Relaxed point defects in PaN (Fm-3m)

Each is one defect in a periodic cell, named by the atoms that it adds and removes. Nearby atoms may have rearranged, and its site needn't be the most stable one. Unless it was free, the lattice is the bulk crystal's, which may come from another functional.

One interstitial He atom (HeN8Pa8), relaxed in r2SCAN with the lattice free:
17
Lattice="4.9799 0 -4.9799 -4.9799 -4.9799 0 0 4.9799 -4.9799" pbc="T T T"
Pa -0.045 -0.05 -9.842
Pa 2.54 2.535 -9.842
Pa -0.045 -2.445 -7.447
Pa -2.439 -0.051 -7.447
N 0.013 0.007 -7.389
Pa 2.494 -0.004 -7.4
Pa 0.003 2.488 -7.4
N 2.483 2.477 -7.389
Pa -2.486 -2.492 -4.909
N -0.021 -2.469 -4.886
N -2.46 -0.029 -4.882
Pa 0.003 -0.004 -4.909
N 2.483 0.007 -4.919
N 0.014 2.477 -4.92
N -2.46 -2.466 -2.446
N -0.024 -0.029 -2.446
He -3.728 -3.742 -1.178
